Relaxed structures: Fm-3m SrCl2(110) on I222 Ag2BaSnS4(001)

3 cells of SrCl2(110) on 2 of Ag2BaSnS4(001), with [001] along [100]; the film is strained by −1.7% and −3.2% in the plane and +2.8% along its normal. The learned potential PET-MAD placed the film on the substrate, for up to three pairs of terminations. DFT then relaxed up to 6 Å on each side of the interface, with the rest of the substrate held and the rest of the film rigid, and the same atoms of each slab alone.

The interface (24 Ag, 12 Ba, 48 Cl, 48 S, 12 Sn and 24 Sr atoms), relaxed in r2SCAN+rVV10:
168
Lattice="6.8451 0 0 0 14.3004 0 0 0 57.6" pbc="T T F"
S 4.918 1.414 7.103
S 1.908 5.763 7.102
S 4.918 8.564 7.103
S 1.908 12.914 7.102
Ag 6.836 0.015 7.171
Ag 6.836 7.165 7.171
Sn 3.416 0.009 8.348
Sn 3.416 7.159 8.348
Ba 0.001 3.582 8.611
Ba 0.001 10.732 8.611
S 2.076 1.412 9.818
S 4.763 5.752 9.806
S 2.076 8.562 9.818
S 4.763 12.902 9.806
Ag 6.844 0.006 10.128
Ag 6.844 7.156 10.128
Ag 3.42 3.58 10.938
Ag 3.42 10.731 10.938
S 5.463 2.164 11.164
S 1.377 4.994 11.166
S 5.463 9.314 11.164
S 1.377 12.144 11.166
Ba 3.423 0 12.522
Sn 0 3.575 12.522
Ba 3.423 7.15 12.522
Sn 0 10.725 12.522
S 1.39 2.184 13.901
S 5.455 4.966 13.901
S 1.39 9.334 13.901
S 5.455 12.116 13.901
Ag 3.423 3.575 14.046
Ag 3.423 10.725 14.046
Ag 0 0 15.043
Ag 0 7.15 15.043
S 4.813 1.391 15.188
S 2.032 5.759 15.188
S 4.813 8.541 15.188
S 2.032 12.909 15.188
Sn 3.423 0 16.567
Ba 0 3.575 16.567
Sn 3.423 7.15 16.567
Ba 0 10.725 16.567
S 2.032 1.391 17.945
S 4.813 5.759 17.945
S 2.032 8.541 17.945
S 4.813 12.909 17.945
Ag 0 0 18.09
Ag 0 7.15 18.09
Ag 3.423 3.575 19.088
Ag 3.423 10.725 19.088
S 5.455 2.184 19.233
S 1.39 4.966 19.233
S 5.455 9.334 19.233
S 1.39 12.116 19.233
Ba 3.423 0 20.611
Sn 0 3.575 20.611
Ba 3.423 7.15 20.611
Sn 0 10.725 20.611
S 1.39 2.184 21.99
S 5.455 4.966 21.99
S 1.39 9.334 21.99
S 5.455 12.116 21.99
Ag 3.423 3.575 22.135
Ag 3.423 10.725 22.135
Ag 0 0 23.133
Ag 0 7.15 23.133
S 4.813 1.391 23.277
S 2.032 5.759 23.277
S 4.813 8.541 23.277
S 2.032 12.909 23.277
Sn 3.423 0 24.656
Ba 0 3.575 24.656
Sn 3.423 7.15 24.656
Ba 0 10.725 24.656
S 2.06 1.41 26.042
S 4.795 5.742 26.035
S 2.038 8.537 26.035
S 4.816 12.926 26.041
Ag 6.832 0.064 26.189
Ag 0.021 7.094 26.177
Ag 3.432 10.732 27.02
Ag 3.434 3.571 27.182
S 5.472 9.3 27.22
S 1.379 12.143 27.229
S 1.422 5.012 27.407
S 5.454 2.155 27.452
Sn 0.006 10.715 28.587
Ba 3.525 7.278 28.71
Ba 3.323 14.173 28.737
Sn 0.02 3.601 28.757
S 1.504 2.138 29.961
S 5.425 5.112 29.959
S 1.422 9.396 29.99
S 5.427 12.018 29.99
Ag 3.425 10.707 30.062
Ag 3.463 3.626 30.271
Cl 1.927 13.15 31.605
Cl 4.962 8.352 31.812
Sr 0.054 10.769 32.476
Sr 0.399 1.263 32.719
Sr 6.63 5.961 32.702
Cl 5.195 3.292 32.762
Cl 1.852 3.934 32.781
Cl 5.431 13.323 32.936
Cl 1.499 8.252 33.007
Cl 1.807 11.017 35.036
Cl 1.98 1.112 35.112
Cl 5.327 10.567 35.09
Sr 3.568 3.621 35.218
Cl 5.172 6.114 35.152
Sr 3.356 8.412 35.184
Sr 3.791 13.134 35.266
Cl 5.439 1.291 35.372
Cl 1.733 5.953 35.366
Sr 0.175 1.24 37.761
Cl 1.917 3.623 37.761
Cl 5.276 3.623 37.762
Sr 0.175 6.007 37.761
Cl 1.917 8.39 37.761
Cl 5.276 8.39 37.762
Sr 0.175 10.774 37.761
Cl 1.917 13.157 37.761
Cl 5.276 13.157 37.762
Cl 1.853 1.24 40.292
Cl 5.34 1.24 40.291
Sr 3.597 3.623 40.291
Cl 1.853 6.006 40.292
Cl 5.34 6.007 40.291
Sr 3.597 8.39 40.291
Cl 1.853 10.773 40.292
Cl 5.34 10.774 40.291
Sr 3.597 13.157 40.291
Sr 0.175 1.24 42.821
Cl 1.917 3.623 42.821
Cl 5.276 3.623 42.821
Sr 0.175 6.007 42.821
Cl 1.917 8.39 42.821
Cl 5.276 8.39 42.821
Sr 0.175 10.774 42.821
Cl 1.917 13.157 42.821
Cl 5.276 13.157 42.821
Cl 1.853 1.24 45.351
Cl 5.34 1.24 45.35
Sr 3.597 3.623 45.351
Cl 1.853 6.006 45.351
Cl 5.34 6.007 45.35
Sr 3.597 8.39 45.351
Cl 1.853 10.773 45.351
Cl 5.34 10.774 45.35
Sr 3.597 13.157 45.351
Cl 1.901 3.623 47.84
Cl 5.295 3.623 47.837
Cl 1.901 8.389 47.84
Cl 5.295 8.389 47.837
Cl 1.901 13.156 47.84
Cl 5.295 13.156 47.837
Sr 0.176 1.24 47.995
Sr 0.176 6.007 47.995
Sr 0.176 10.774 47.995
Sr 3.599 3.625 50.161
Sr 3.599 8.392 50.161
Sr 3.599 13.159 50.161
Cl 1.898 1.242 50.498
Cl 5.3 1.241 50.489
Cl 1.898 6.009 50.498
Cl 5.3 6.008 50.489
Cl 1.898 10.775 50.498
Cl 5.3 10.775 50.489

The strained slab of Fm-3m SrCl2(110) alone (48 Cl and 24 Sr atoms), relaxed in r2SCAN+rVV10:
72
Lattice="6.8451 0 0 0 14.3004 0 0 0 32" pbc="T T F"
Cl 1.881 3.63 7.067
Cl 5.325 3.63 7.061
Cl 1.881 8.397 7.067
Cl 5.327 8.397 7.061
Cl 1.882 13.164 7.066
Cl 5.324 13.165 7.061
Sr 0.181 1.247 7.392
Sr 0.181 6.014 7.392
Sr 0.181 10.782 7.393
Sr 3.604 3.629 9.557
Sr 3.604 8.396 9.556
Sr 3.605 13.163 9.559
Cl 1.883 1.246 9.715
Cl 5.325 1.246 9.714
Cl 1.882 6.011 9.714
Cl 5.326 6.013 9.713
Cl 1.883 10.778 9.716
Cl 5.324 10.778 9.715
Sr 0.179 1.245 12.203
Cl 1.922 3.629 12.202
Cl 5.28 3.628 12.203
Sr 0.179 6.012 12.203
Cl 1.922 8.396 12.202
Cl 5.28 8.395 12.203
Sr 0.179 10.779 12.203
Cl 1.922 13.162 12.202
Cl 5.28 13.162 12.203
Cl 1.857 1.245 14.733
Cl 5.344 1.245 14.732
Sr 3.601 3.629 14.732
Cl 1.857 6.012 14.733
Cl 5.344 6.012 14.732
Sr 3.601 8.396 14.732
Cl 1.857 10.778 14.733
Cl 5.344 10.779 14.732
Sr 3.601 13.162 14.732
Sr 0.179 1.245 17.262
Cl 1.922 3.629 17.262
Cl 5.28 3.628 17.262
Sr 0.179 6.012 17.262
Cl 1.922 8.396 17.262
Cl 5.28 8.395 17.262
Sr 0.179 10.779 17.262
Cl 1.922 13.162 17.262
Cl 5.28 13.162 17.262
Cl 1.857 1.245 19.792
Cl 5.344 1.245 19.791
Sr 3.601 3.629 19.792
Cl 1.857 6.012 19.792
Cl 5.344 6.012 19.791
Sr 3.601 8.396 19.792
Cl 1.857 10.778 19.792
Cl 5.344 10.779 19.791
Sr 3.601 13.162 19.792
Cl 1.905 3.628 22.281
Cl 5.299 3.628 22.279
Cl 1.905 8.395 22.281
Cl 5.299 8.395 22.279
Cl 1.905 13.162 22.281
Cl 5.299 13.161 22.279
Sr 0.18 1.246 22.436
Sr 0.18 6.012 22.436
Sr 0.18 10.779 22.436
Sr 3.603 3.631 24.602
Sr 3.603 8.398 24.602
Sr 3.603 13.164 24.602
Cl 1.903 1.247 24.939
Cl 5.304 1.247 24.931
Cl 1.903 6.014 24.939
Cl 5.304 6.013 24.931
Cl 1.903 10.781 24.939
Cl 5.304 10.78 24.931
